Relaxed point defects in B12Si2Mg (C2/m)

Each is one defect in a periodic cell, named by the atoms that it adds and removes. Nearby atoms may have rearranged, and its site needn't be the most stable one. Unless it was free, the lattice is the bulk crystal's, which may come from another functional.

One interstitial Si atom (B72Mg6Si13, charge -4), loosely relaxed in r2SCAN:
91
Lattice="-0.0584 6.1166 8.3725 5.443 -3.0583 8.363 5.5598 3.0583 -8.382" pbc="T T T"
Si 7.39 3.07 -3.129
Si 5.175 6.117 -3.116
Mg 3.377 2.491 -2.813
B 4.184 4.572 -2.695
B 5.042 3.788 -1.459
B 5.13 1.991 -1.337
B 6.622 2.995 -1.275
B 3.868 2.954 -0.423
B 6.378 4.459 -0.365
B 6.421 1.59 -0.229
B 4.664 4.429 0.165
B 4.636 7.803 0.16
B 10.171 1.464 0.276
B 4.695 1.587 0.309
B 1.671 -0.009 0.413
B 7.213 3.062 0.427
Si 3.701 -0.013 0.871
Si 9.243 3.075 0.867
B 9.904 -0.002 1.226
B 4.476 3.054 1.224
B 5.955 4.049 1.319
B 5.913 8.184 1.311
B 0.447 0.941 1.368
B 5.994 2.096 1.392
B 0.525 2.045 2.747
B 5.926 5.188 2.75
B 5.919 7.059 2.742
B 5.973 -0.955 2.759
Mg 1.96 -0.038 2.808
B 5.972 0.969 2.771
Mg 7.602 3.173 2.831
B 4.406 -0.013 2.875
B 9.961 3.066 2.885
B 4.375 6.136 2.93
Si 3.713 3.076 3.019
Si 9.193 0.041 3.105
B 1.788 3.071 3.551
B 7.178 0.019 3.693
B 7.173 6.107 3.671
B 4.64 1.432 3.871
B 10.186 1.596 3.874
B 4.659 4.704 3.914
B 4.659 7.556 3.912
B 1.002 4.517 4.322
B 6.356 1.439 4.448
B 1.006 1.619 4.358
B 6.366 4.686 4.447
B 6.384 7.534 4.445
B 6.388 -1.402 4.45
B 3.827 -0.013 4.631
B 3.863 6.144 4.677
Si 1.835 6.129 5.184
B 1.48 3.066 5.304
Si 7.281 3.053 5.27
Mg 3.661 3.097 5.437
B 6.56 0.034 5.49
B 6.594 6.097 5.484
Mg 8.842 6.639 5.541
B 5.054 -0.914 5.579
B 4.995 0.963 5.558
B 5.045 5.173 5.593
B 5.084 7.033 5.607
B 9.613 4.586 5.673
B 8.972 3.046 6.285
B 10.473 5.376 6.897
B 5.049 -1.994 7.009
B 4.955 2.085 6.981
B 6.412 3.068 7.045
B 4.976 4.07 6.992
B 1.048 6.168 7.065
Si 1.752 3.07 7.39
Si 7.273 0.015 7.503
Si 7.291 6.102 7.507
B 3.737 3.078 7.916
B 9.299 6.219 7.925
B 6.274 1.648 8.049
B 0.789 4.718 8.008
B 6.334 -1.597 8.117
B 6.29 4.485 8.066
Si 9.077 3.053 8.351
B 4.551 1.652 8.605
B 4.571 4.493 8.621
B 7.072 3.062 8.696
B 4.338 3.082 9.604
B 5.855 2.116 9.696
B 5.894 4.016 9.726
Mg 7.695 2.764 10.917
B 5.929 0.996 11.081
Si 3.637 3.024 11.472
B 4.621 1.479 12.27
B 4.596 4.682 12.258

One interstitial Si atom (B72Mg6Si13, charge +3, atomic moments summing to 0.6 μB), loosely relaxed in r2SCAN:
91
Lattice="-0.0584 6.1166 8.3725 5.443 -3.0583 8.363 5.5598 3.0583 -8.382" pbc="T T T"
B 6.408 1.416 -3.875
B 6.41 4.631 -3.893
Si 7.395 3.015 -3.058
Mg 3.54 2.964 -2.79
B 5.081 5.103 -2.757
B 5.095 3.995 -1.353
B 5.109 2.065 -1.33
B 6.632 3.024 -1.215
B 3.858 3.024 -0.412
B 6.398 1.601 -0.211
B 6.388 4.455 -0.239
B 10.144 1.372 0.266
B 4.662 1.6 0.305
B 4.642 4.456 0.284
B 4.635 7.693 0.267
B 1.685 -0.035 0.478
B 7.193 3.029 0.491
Si 3.705 -0.033 0.869
Si 9.189 2.995 0.86
Si 3.684 6.077 0.877
B 9.913 -0.059 1.239
B 4.427 3.042 1.282
Mg 7.407 6.008 1.341
B 0.424 0.917 1.399
B 5.976 2.102 1.432
B 5.949 4.003 1.429
B 5.934 8.164 1.399
B 5.879 0.869 2.799
B 0.433 2.048 2.8
B 5.897 5.123 2.843
B 5.899 7.078 2.839
B 4.361 -0.069 2.893
Mg 2.001 0.133 2.877
Si 7.778 2.068 2.889
B 9.918 3.031 2.904
B 4.357 6.102 2.915
Si 9.116 -0.017 3.072
Si 3.626 3.033 3.089
B 7.111 -0.074 3.731
B 1.653 3.011 3.714
B 7.135 6.086 3.758
B 4.592 1.389 3.912
B 10.128 1.591 3.929
B 4.593 4.661 3.94
B 4.605 7.515 3.959
B 6.34 -1.495 4.492
B 6.309 1.358 4.466
B 0.851 4.459 4.468
B 6.328 4.667 4.484
B 3.806 -0.045 4.681
B 9.327 3.025 4.664
B 3.798 6.095 4.7
Si 7.323 3.061 5.158
Si 1.83 6.076 5.313
B 1.06 3.019 5.45
B 6.57 -0.049 5.517
Mg 3.557 3.025 5.493
B 6.557 6.089 5.533
B 5.024 -1.015 5.621
B 5.005 0.913 5.61
B 10.527 3.988 5.594
B 5.018 5.126 5.622
Mg 8.953 6.095 5.591
B 5.022 7.058 5.635
B 5.037 -2.136 7.01
B 5.019 2.035 7.005
B 5.029 3.995 6.999
B 10.533 5.107 7
B 6.537 2.995 7.112
B 1.061 6.074 7.156
Si 1.745 3.026 7.348
Si 7.274 -0.044 7.544
Si 7.257 6.076 7.555
B 3.774 3.017 7.912
B 9.287 6.066 7.928
B 6.324 -1.672 8.132
B 6.317 1.582 8.118
B 6.322 4.431 8.115
B 0.825 4.644 8.135
B 4.579 1.587 8.643
B 4.58 4.45 8.633
B 7.109 3.007 8.827
B 4.347 3.018 9.621
B 5.866 2.038 9.76
B 5.866 3.975 9.755
B 5.893 0.933 11.151
Mg 7.412 3.003 11.231
B 5.866 5.091 11.162
Si 3.634 3.012 11.549
B 4.564 1.384 12.294
B 4.555 4.645 12.313

One interstitial Si atom (B72Mg6Si13, charge +1, atomic moments summing to 0.5 μB), loosely relaxed in r2SCAN:
91
Lattice="-0.0584 6.1166 8.3725 5.443 -3.0583 8.363 5.5598 3.0583 -8.382" pbc="T T T"
B 6.423 1.434 -3.913
B 6.414 4.684 -3.905
Si 7.393 3.064 -3.087
Mg 3.507 3.117 -2.822
B 5.092 5.164 -2.781
B 5.076 2.114 -1.39
B 5.075 4.052 -1.386
B 6.606 3.09 -1.251
B 3.83 3.079 -0.466
B 6.345 1.673 -0.269
B 6.354 4.524 -0.276
B 10.169 1.413 0.251
B 4.608 1.65 0.252
B 4.621 4.51 0.251
B 4.669 7.738 0.254
B 7.16 3.128 0.443
B 1.699 0 0.451
Si 3.702 -0.003 0.846
Si 9.214 3.059 0.872
Si 3.691 6.133 0.859
B 9.99 -0.033 1.243
B 4.367 3.09 1.24
B 0.46 0.966 1.386
Si 7.681 0.96 1.422
B 5.867 2.165 1.385
B 5.906 4.05 1.378
B 5.973 8.184 1.369
B 5.918 -0.996 2.791
B 5.91 0.946 2.793
B 0.458 2.09 2.793
Mg 7.606 3.451 2.835
B 5.91 5.182 2.782
B 5.944 7.086 2.776
Mg 1.99 0.015 2.852
B 4.375 -0.013 2.881
B 9.93 3.066 2.868
B 4.385 6.136 2.891
Si 9.183 -0.006 3.101
Si 3.624 3.072 3.089
B 7.142 -0.025 3.733
B 1.657 3.06 3.722
B 7.148 6.113 3.699
B 4.606 1.444 3.897
B 10.13 1.635 3.904
B 4.606 4.695 3.918
B 4.633 7.553 3.928
B 6.336 -1.447 4.475
B 6.357 1.431 4.452
B 0.864 4.497 4.469
B 6.343 4.686 4.472
B 9.325 3.061 4.648
B 3.808 0.005 4.667
B 3.821 6.129 4.674
Si 7.335 3.039 5.261
Si 1.844 6.121 5.289
B 6.557 -0.007 5.497
B 1.081 3.065 5.494
Mg 3.485 3.056 5.529
B 6.582 6.12 5.475
Mg 8.993 6.102 5.516
B 5.009 -0.97 5.598
B 5.023 0.976 5.578
B 10.533 4.028 5.571
B 5.032 5.156 5.601
B 5.037 7.088 5.593
B 5.044 -2.089 6.991
B 5.043 2.106 6.981
B 5.036 4.031 6.986
B 10.553 5.156 6.977
B 6.563 3.071 7.115
B 1.072 6.12 7.131
Si 7.256 0.01 7.512
Si 1.776 3.07 7.506
Si 7.263 6.103 7.541
B 3.79 3.059 7.909
B 9.32 6.107 7.913
B 6.338 -1.629 8.111
B 6.329 1.643 8.105
B 6.311 4.484 8.118
B 0.845 4.692 8.111
B 4.597 1.63 8.602
B 4.58 4.483 8.625
B 7.118 3.063 8.821
B 4.346 3.048 9.605
B 5.87 2.086 9.743
B 5.862 4.005 9.749
B 5.895 0.975 11.148
Mg 7.415 3.047 11.22
Si 3.576 3.06 11.452
B 4.566 1.439 12.272
B 4.531 4.678 12.298

One interstitial Si atom (B72Mg6Si13, charge -1, atomic moments summing to 0.5 μB), loosely relaxed in r2SCAN:
91
Lattice="-0.0584 6.1166 8.3725 5.443 -3.0583 8.363 5.5598 3.0583 -8.382" pbc="T T T"
B 6.391 4.695 -3.923
Si 7.356 3.054 -3.105
Mg 3.496 3.066 -2.832
B 5.064 5.167 -2.796
B 5.05 2.106 -1.406
B 5.053 4.05 -1.403
B 6.567 3.069 -1.268
B 3.799 3.084 -0.484
B 6.317 1.653 -0.287
B 6.344 4.492 -0.277
B 10.145 1.422 0.23
B 4.586 1.648 0.235
B 4.599 4.51 0.225
B 4.647 7.75 0.236
B 1.678 -0.001 0.423
B 7.126 3.069 0.429
Si 3.671 0.001 0.837
Si 9.168 3.041 0.826
Si 3.664 6.135 0.836
B 9.997 -0.005 1.224
B 4.341 3.098 1.209
B 5.951 8.179 1.344
B 0.449 0.981 1.354
B 5.83 2.154 1.355
B 5.895 4.027 1.367
Si 7.522 0.015 1.648
B 5.909 -0.994 2.756
Mg 1.949 0 2.838
B 5.88 0.993 2.752
B 0.431 2.104 2.774
Mg 7.545 2.716 2.783
B 9.886 3.068 2.846
B 5.918 5.135 2.76
B 5.926 7.067 2.752
B 4.319 0 2.883
B 4.383 6.109 2.856
Si 9.214 0 3.124
Si 3.593 3.073 3.063
B 1.626 3.07 3.699
B 7.123 6.101 3.685
B 7.138 -0.006 3.82
B 4.557 1.441 3.887
B 10.113 1.646 3.895
B 4.59 4.681 3.887
B 4.614 7.529 3.901
B 0.829 4.504 4.438
B 6.329 4.672 4.434
B 6.333 7.535 4.44
B 6.28 -1.441 4.481
B 6.274 1.439 4.476
B 9.29 3.068 4.634
B 3.795 6.114 4.643
B 3.756 -0.003 4.657
Si 7.291 3.065 5.243
Si 1.802 6.108 5.253
B 6.53 0.003 5.484
Mg 3.444 3.041 5.504
B 1.046 3.072 5.474
B 10.504 4.037 5.55
B 6.564 6.101 5.455
Mg 8.936 6.113 5.513
B 4.957 -0.985 5.577
B 4.937 0.985 5.574
B 5.008 5.143 5.569
B 5.008 7.072 5.57
B 5.014 -2.097 6.97
B 4.971 2.081 6.968
B 4.992 4.016 6.962
B 10.522 5.161 6.959
B 6.509 3.046 7.094
B 1.051 6.119 7.105
Si 7.223 0.011 7.49
Si 1.735 3.053 7.491
Si 7.232 6.116 7.553
B 3.742 3.048 7.889
B 9.293 6.116 7.902
B 6.319 -1.632 8.08
B 6.276 1.63 8.091
B 6.263 4.462 8.08
B 0.82 4.69 8.086
B 4.536 1.611 8.594
B 4.537 4.475 8.609
B 7.07 3.048 8.791
B 4.285 3.031 9.583
B 5.832 2.082 9.734
B 5.786 3.961 9.723
B 5.859 0.983 11.127
Mg 7.466 3.338 11.156
Si 3.533 3.049 11.437
B 4.529 1.44 12.251
B 4.498 4.677 12.265

One interstitial Si atom (B72Mg6Si13, charge -3, atomic moments summing to 0.5 μB), loosely relaxed in r2SCAN:
91
Lattice="-0.0584 6.1166 8.3725 5.443 -3.0583 8.363 5.5598 3.0583 -8.382" pbc="T T T"
Si 7.397 3.07 -3.132
Si 5.169 6.113 -3.138
Mg 3.383 2.476 -2.811
B 4.161 4.592 -2.69
B 5.021 3.785 -1.454
B 5.126 1.99 -1.341
B 6.609 2.999 -1.284
B 3.859 2.951 -0.42
B 6.365 4.46 -0.371
B 6.416 1.593 -0.237
B 4.658 4.425 0.171
B 4.629 7.802 0.168
B 10.166 1.463 0.28
B 4.691 1.585 0.305
B 1.666 -0.015 0.404
B 7.206 3.066 0.418
Si 3.697 -0.013 0.867
Si 9.238 3.079 0.854
B 9.904 -0.005 1.226
B 4.473 3.049 1.224
B 5.954 4.044 1.316
B 5.913 8.182 1.308
B 0.443 0.937 1.366
B 5.991 2.094 1.384
B 0.514 2.036 2.746
B 5.933 5.182 2.745
B 5.922 7.057 2.738
B 5.976 -0.957 2.76
Mg 1.958 -0.055 2.801
B 5.979 0.971 2.769
Mg 7.588 3.163 2.832
B 4.412 -0.005 2.872
B 9.977 3.068 2.868
B 4.38 6.127 2.921
Si 3.717 3.074 3.021
Si 9.196 0.034 3.103
B 1.793 3.071 3.55
B 7.184 0.014 3.694
B 7.178 6.109 3.67
B 4.649 1.436 3.872
B 10.179 1.603 3.866
B 4.665 4.698 3.908
B 4.66 7.547 3.907
B 1.014 4.506 4.326
B 6.389 -1.406 4.449
B 6.377 1.436 4.445
B 1.021 1.631 4.352
B 6.382 4.687 4.442
B 6.383 7.535 4.441
B 3.836 -0.005 4.632
B 3.868 6.133 4.674
Si 1.838 6.127 5.196
B 1.472 3.067 5.302
Si 7.301 3.052 5.303
Mg 3.663 3.095 5.439
B 6.569 0.03 5.49
B 6.6 6.097 5.478
Mg 8.846 6.653 5.542
B 5.062 -0.908 5.582
B 5.012 0.971 5.558
B 5.056 5.164 5.589
B 5.088 7.026 5.604
B 9.589 4.559 5.679
B 9.011 3.043 6.323
B 10.45 5.378 6.903
B 5.043 -1.993 7.01
B 4.96 2.088 6.982
B 4.981 4.068 6.99
B 6.416 3.068 7.058
B 1.033 6.165 7.064
Si 1.75 3.066 7.389
Si 7.267 0.013 7.514
Si 7.288 6.108 7.507
B 3.737 3.081 7.914
B 9.289 6.219 7.931
B 0.776 4.713 8
B 6.328 -1.6 8.117
B 6.275 1.648 8.058
B 6.291 4.489 8.067
Si 9.075 3.052 8.391
B 4.551 1.655 8.607
B 4.571 4.497 8.617
B 7.071 3.065 8.701
B 4.338 3.087 9.6
B 5.855 2.123 9.699
B 5.893 4.023 9.723
Mg 7.683 2.825 10.925
B 5.925 1.018 11.087
Si 3.635 3.031 11.465
B 4.616 1.474 12.261
B 4.6 4.687 12.258

One interstitial Si atom (B72Mg6Si13, charge -5, atomic moments summing to 0.4 μB), loosely relaxed in r2SCAN:
91
Lattice="-0.0584 6.1166 8.3725 5.443 -3.0583 8.363 5.5598 3.0583 -8.382" pbc="T T T"
Si 7.396 3.074 -3.133
Si 5.199 6.122 -3.061
Mg 3.387 2.498 -2.819
B 4.182 4.583 -2.705
B 5.037 3.794 -1.464
B 5.13 1.991 -1.337
B 6.624 2.998 -1.279
B 3.869 2.955 -0.425
B 6.378 4.459 -0.366
B 6.418 1.591 -0.231
B 4.665 4.431 0.167
B 4.635 7.799 0.16
B 10.169 1.464 0.277
B 4.694 1.588 0.311
B 1.665 -0.007 0.417
B 7.213 3.063 0.428
Si 3.697 -0.012 0.876
Si 9.244 3.077 0.868
B 9.9 -0.005 1.225
B 4.481 3.054 1.223
B 5.958 4.056 1.316
B 5.911 8.18 1.309
B 0.443 0.946 1.366
B 6.001 2.093 1.393
B 0.52 2.055 2.737
B 5.916 7.058 2.744
B 5.974 -0.96 2.762
Mg 1.951 -0.033 2.811
B 5.977 0.968 2.774
Mg 7.621 3.198 2.835
B 5.925 5.188 2.75
B 4.397 -0.012 2.881
B 9.971 3.07 2.869
B 4.37 6.132 2.93
Si 3.712 3.073 3.008
Si 9.199 0.043 3.104
B 1.792 3.074 3.516
B 7.18 0.016 3.694
B 7.17 6.102 3.668
B 4.639 1.432 3.869
B 10.189 1.605 3.891
B 4.649 4.702 3.914
B 4.654 7.553 3.912
B 1.037 1.627 4.334
B 1.028 4.515 4.3
B 6.388 7.535 4.447
B 6.392 -1.404 4.452
B 6.352 1.44 4.452
B 6.359 4.682 4.452
B 3.829 -0.016 4.637
B 3.862 6.146 4.681
Si 1.835 6.125 5.188
Si 7.266 3.049 5.259
B 1.496 3.068 5.293
Mg 3.669 3.093 5.434
B 6.567 0.032 5.489
B 6.595 6.098 5.486
Mg 8.846 6.637 5.54
B 5.057 -0.912 5.583
B 4.99 0.964 5.559
B 5.038 5.17 5.592
B 5.083 7.031 5.61
B 9.601 4.575 5.67
B 8.951 3.039 6.294
B 10.466 5.367 6.893
B 5.047 -1.998 7.009
B 4.951 2.087 6.98
B 6.416 3.068 7.044
B 4.974 4.071 6.996
B 1.047 6.166 7.064
Si 1.746 3.068 7.379
Si 7.268 0.016 7.508
Si 7.288 6.105 7.505
B 3.734 3.082 7.919
B 9.297 6.215 7.922
B 6.272 1.65 8.047
B 0.789 4.715 8.008
B 6.329 -1.599 8.115
B 6.291 4.484 8.068
Si 9.069 3.053 8.352
B 4.547 1.655 8.604
B 4.569 4.493 8.625
B 7.068 3.063 8.702
B 4.338 3.085 9.61
B 5.854 2.113 9.695
B 5.898 4.015 9.732
Mg 7.689 2.764 10.924
B 5.932 0.986 11.067
Si 3.638 3.018 11.482
B 4.626 1.467 12.289
B 4.594 4.681 12.259

One interstitial B atom (B73Mg6Si12, charge -3), loosely relaxed in r2SCAN:
91
Lattice="-0.0584 6.1166 8.3725 5.443 -3.0583 8.363 5.5598 3.0583 -8.382" pbc="T T T"
Si 7.379 2.99 -3.124
B 5.239 5.126 -2.835
B 5.063 2.078 -1.443
B 5.13 3.974 -1.441
B 6.613 3.004 -1.262
B 3.835 3.054 -0.529
B 6.358 1.593 -0.27
B 6.377 4.452 -0.282
B 10.128 1.418 0.233
B 4.614 1.625 0.208
B 4.644 4.462 0.202
B 4.641 7.758 0.216
B 1.665 0.001 0.433
B 7.159 3.02 0.463
Si 3.641 6.109 0.644
Si 3.668 -0.002 0.843
Si 9.168 3.036 0.877
B 9.897 0 1.231
B 4.39 3.049 1.189
B 5.918 8.188 1.346
B 0.437 0.954 1.355
B 5.908 2.08 1.373
B 5.915 3.986 1.365
B 0.485 2.064 2.742
B 5.908 7.039 2.75
B 5.908 -0.968 2.76
Mg 1.963 -0.052 2.824
B 5.894 0.973 2.777
B 5.88 5.108 2.772
B 4.338 6.119 2.823
B 4.345 -0.016 2.853
B 9.913 3.058 2.867
Si 3.606 3.049 3.019
Si 9.148 -0.007 3.14
Mg 7.503 3.084 3.091
B 1.692 3.048 3.615
B 7.109 0.03 3.703
B 7.102 6.027 3.703
B 4.52 1.393 3.872
B 10.213 1.616 3.864
B 4.512 4.708 3.862
B 4.589 7.545 3.863
B 6.325 -1.418 4.438
B 0.953 1.6 4.407
B 0.963 4.506 4.392
B 6.319 7.495 4.429
B 6.203 1.509 4.494
B 6.191 4.568 4.476
B 3.763 -0.073 4.63
B 9.526 3.085 4.604
B 3.773 6.168 4.609
B 6.627 3.029 5.154
Si 1.841 6.158 5.238
B 1.171 3.057 5.431
B 6.492 0.007 5.47
Mg 3.526 3.051 5.456
B 10.675 4.076 5.499
Mg 8.89 5.844 5.526
B 6.5 6.069 5.457
B 4.975 -0.987 5.566
B 4.894 0.904 5.569
Mg 8.609 0.981 5.556
B 4.909 5.179 5.568
B 4.986 7.079 5.552
Si 8.357 3.356 6.205
B 6.297 3.036 6.883
B 10.583 5.185 6.937
B 5.006 -2.104 6.954
B 4.871 2.013 6.992
B 4.873 4.083 6.986
B 1.068 6.134 7.104
Si 7.221 0.012 7.47
Si 1.741 3.037 7.501
Si 7.228 6.065 7.455
B 3.707 3.041 7.925
B 9.278 6.116 7.892
B 6.239 1.647 8.031
B 6.237 4.439 8.024
B 6.307 -1.629 8.086
B 0.82 4.691 8.083
B 4.51 1.617 8.636
B 4.506 4.476 8.62
B 7.04 3.05 8.741
B 4.298 3.047 9.615
B 5.85 2.101 9.7
B 5.825 4 9.705
B 5.934 0.981 11.083
Mg 7.453 3.116 11.125
Si 3.57 3.026 11.466
B 4.673 1.447 12.215
B 4.526 4.649 12.25

One interstitial B atom (B73Mg6Si12, charge -2, atomic moments summing to 0.6 μB), loosely relaxed in r2SCAN:
91
Lattice="-0.0584 6.1166 8.3725 5.443 -3.0583 8.363 5.5598 3.0583 -8.382" pbc="T T T"
B 6.492 4.664 -3.968
Si 7.377 2.997 -3.127
B 5.211 5.13 -2.823
B 5.063 2.077 -1.447
B 5.129 3.972 -1.441
B 6.613 3.007 -1.27
B 3.837 3.052 -0.529
B 6.359 1.597 -0.279
B 6.377 4.456 -0.29
B 10.128 1.417 0.233
B 4.616 1.625 0.203
B 4.644 4.462 0.199
B 4.638 7.76 0.224
B 1.664 -0.001 0.436
B 7.159 3.024 0.448
Si 3.649 6.105 0.653
Si 3.672 0 0.831
Si 9.166 3.034 0.864
B 9.893 0.001 1.233
B 4.39 3.05 1.185
B 0.432 0.956 1.358
B 5.908 2.08 1.361
B 5.914 3.991 1.353
B 5.915 8.189 1.35
B 0.472 2.066 2.748
B 5.902 7.039 2.747
B 5.912 -0.959 2.756
Mg 1.961 -0.045 2.821
B 4.354 -0.016 2.849
B 5.892 0.976 2.766
B 5.879 5.113 2.761
B 4.338 6.114 2.83
B 9.901 3.055 2.861
Si 3.603 3.051 3.016
Mg 7.469 3.078 2.996
Si 9.141 -0.014 3.135
B 1.676 3.048 3.628
B 7.114 0.033 3.705
B 7.103 6.039 3.697
B 4.531 1.405 3.869
B 10.188 1.615 3.864
B 4.529 4.696 3.864
B 4.584 7.537 3.87
B 6.325 -1.418 4.437
B 0.929 4.504 4.405
B 6.314 7.499 4.427
B 6.229 1.497 4.478
B 6.223 4.584 4.458
B 3.765 -0.052 4.622
B 9.474 3.069 4.609
B 3.775 6.145 4.614
B 6.711 3.04 5.127
Si 1.833 6.152 5.244
B 1.144 3.056 5.437
B 6.492 0.009 5.471
Mg 3.485 3.058 5.468
B 10.64 4.071 5.514
Mg 8.89 5.856 5.524
B 6.505 6.073 5.456
B 4.978 -0.986 5.564
B 4.914 0.922 5.561
Mg 8.623 0.946 5.571
B 4.935 5.161 5.563
B 4.986 7.073 5.552
Si 8.388 3.367 6.318
B 6.363 3.031 6.939
B 10.576 5.186 6.946
B 5.006 -2.102 6.955
B 4.904 2.034 6.977
B 4.909 4.056 6.969
B 1.065 6.132 7.108
Si 7.225 0 7.478
Si 1.745 3.044 7.497
Si 7.233 6.072 7.46
B 3.717 3.043 7.916
B 9.277 6.121 7.896
B 6.245 1.629 8.047
B 6.243 4.453 8.038
B 6.307 -1.632 8.09
B 0.817 4.69 8.087
B 4.519 1.616 8.625
B 4.517 4.472 8.613
B 7.043 3.042 8.742
B 4.296 3.046 9.605
B 5.841 2.095 9.706
B 5.828 4.003 9.703
B 5.915 0.976 11.093
Mg 7.445 3.112 11.134
Si 3.557 3.032 11.459
B 4.631 1.44 12.219
B 4.527 4.657 12.251

Mg in place of one Si atom (B72Mg7Si11, charge -2), loosely relaxed in r2SCAN:
90
Lattice="-0.0584 6.1166 8.3725 5.443 -3.0583 8.363 5.5598 3.0583 -8.382" pbc="T T T"
B 6.411 4.705 -3.917
Mg 7.504 2.725 -2.89
Mg 3.625 3.05 -2.856
B 5.08 5.159 -2.782
B 5.133 2.138 -1.363
B 5.105 4.05 -1.342
B 6.622 3.144 -1.105
B 3.846 3.063 -0.435
B 6.377 1.664 -0.22
B 6.337 4.538 -0.17
B 10.139 1.443 0.239
B 4.63 7.764 0.242
B 4.63 1.633 0.273
B 4.602 4.484 0.298
B 1.669 0.011 0.482
B 7.135 3.091 0.525
Si 3.685 -0.002 0.884
Si 9.182 3.072 0.853
Si 3.669 6.126 0.851
B 9.915 0.014 1.224
B 4.367 3.044 1.291
B 0.432 0.981 1.39
B 5.91 2.093 1.41
B 5.872 4.01 1.43
B 5.924 8.202 1.367
B 5.978 -0.981 2.749
B 5.895 7.035 2.711
B 5.972 0.969 2.762
B 0.424 2.134 2.794
Mg 7.481 3.136 2.84
B 5.891 5.121 2.781
B 4.442 -0.01 2.863
B 9.884 3.079 2.865
B 4.352 6.095 2.871
Si 9.147 0.006 3.063
Mg 1.923 0.071 3.071
Si 3.633 3.072 3.191
B 7.115 6.078 3.64
B 7.19 -0.007 3.671
B 1.626 3.084 3.723
B 4.68 1.419 3.885
B 10.117 1.646 3.899
B 4.59 4.68 3.923
B 4.598 7.528 3.868
B 6.314 7.497 4.311
B 6.404 -1.455 4.43
B 6.407 1.423 4.434
B 0.838 4.513 4.465
B 6.326 4.675 4.455
B 3.924 -0.009 4.596
B 9.305 3.08 4.645
B 3.815 6.107 4.666
Si 7.33 3.058 5.265
Si 1.857 6.103 5.29
B 6.568 6.143 5.428
B 6.64 -0.023 5.456
B 1.015 3.086 5.503
Mg 8.994 6.085 5.483
B 5.054 7.105 5.547
B 5.083 -0.978 5.554
B 5.115 0.92 5.551
Mg 3.037 1.974 5.583
B 10.502 4.057 5.564
B 5.017 5.151 5.587
B 5.028 2.105 6.945
B 4.998 4.032 6.932
B 5.043 -2.076 6.975
B 10.528 5.181 6.976
B 6.531 3.07 7.093
B 1.058 6.133 7.132
Si 7.282 0.004 7.495
Si 1.737 3.087 7.53
Si 7.26 6.148 7.492
B 3.772 3.055 7.864
B 9.284 6.139 7.898
B 6.325 -1.619 8.112
B 6.313 1.634 8.078
B 6.303 4.494 8.072
B 0.816 4.72 8.116
B 4.574 1.635 8.599
B 4.562 4.487 8.588
B 7.102 3.064 8.787
B 4.344 3.062 9.578
B 5.863 2.099 9.72
B 5.872 4.021 9.707
B 5.865 0.993 11.136
Mg 7.402 3.029 11.207
Si 3.559 3.071 11.426
B 4.545 1.458 12.26
B 4.602 4.676 12.251

Mg in place of one Si atom (B72Mg7Si11, charge +3, atomic moments summing to 0.5 μB), loosely relaxed in r2SCAN:
90
Lattice="-0.0584 6.1166 8.3725 5.443 -3.0583 8.363 5.5598 3.0583 -8.382" pbc="T T T"
B 6.412 1.432 -3.934
B 6.403 4.679 -3.922
Si 7.375 3.05 -3.114
Mg 3.497 3.246 -2.874
B 5.08 5.155 -2.789
B 5.08 2.092 -1.408
B 5.081 4.03 -1.387
B 6.615 3.056 -1.262
B 3.808 3.046 -0.459
B 6.392 1.621 -0.265
B 6.345 4.449 -0.244
B 10.136 1.435 0.243
B 4.722 1.694 0.228
B 4.615 4.462 0.257
B 4.631 7.738 0.251
B 1.533 -0.004 0.418
B 7.173 3.045 0.456
Si 9.191 3.065 0.85
Si 3.692 6.105 0.847
B 9.915 -0.001 1.237
B 4.368 3.021 1.252
B 0.434 0.983 1.394
B 5.92 2.06 1.387
B 5.905 3.99 1.385
B 5.929 8.182 1.391
B 5.909 -0.944 2.784
Mg 2.086 0.043 2.789
B 5.909 0.953 2.776
B 0.431 2.104 2.789
Mg 7.482 3.061 2.844
B 5.916 5.129 2.783
B 5.923 7.071 2.772
B 9.882 3.063 2.866
B 4.38 6.108 2.87
B 4.423 0.002 3.023
Si 9.12 -0.006 3.07
Si 3.604 3.065 3.086
B 7.138 0.006 3.7
B 1.634 3.062 3.707
B 7.135 6.106 3.695
B 4.589 -1.439 3.94
B 4.597 1.447 3.926
B 10.108 1.626 3.886
B 4.589 4.67 3.907
B 4.595 7.553 3.896
B 6.33 -1.421 4.46
B 6.342 1.444 4.46
B 0.829 4.482 4.461
B 6.351 4.67 4.455
B 9.306 3.059 4.649
B 3.805 0.005 4.715
B 3.801 6.114 4.651
Si 1.769 6.117 5.224
Si 7.331 3.059 5.287
B 6.556 0.006 5.478
Mg 3.427 2.856 5.514
B 1.051 3.057 5.489
B 6.585 6.112 5.47
Mg 8.988 6.089 5.497
B 5.019 -0.964 5.614
B 5.024 0.97 5.608
B 10.51 4.02 5.569
B 5.034 5.139 5.562
B 5.033 7.083 5.551
B 5.028 -2.075 6.982
B 5.027 2.099 6.998
B 5.029 4.027 6.963
B 10.526 5.138 6.971
B 6.561 3.063 7.125
B 1.037 6.119 7.117
Mg 3.513 6.119 7.3
Si 7.243 0.03 7.492
Si 1.724 3.031 7.516
Si 7.283 6.119 7.502
B 3.748 3.07 7.916
B 9.317 6.119 7.911
B 6.317 -1.607 8.104
B 6.293 1.663 8.133
B 6.332 4.502 8.113
B 0.811 4.673 8.117
B 4.556 1.649 8.636
B 4.658 4.417 8.597
B 7.111 3.07 8.831
B 4.308 3.092 9.627
B 5.842 2.115 9.763
B 5.855 4.052 9.758
B 5.861 0.98 11.145
Mg 7.429 3.065 11.177
Si 3.546 3.068 11.465
B 4.538 1.44 12.272
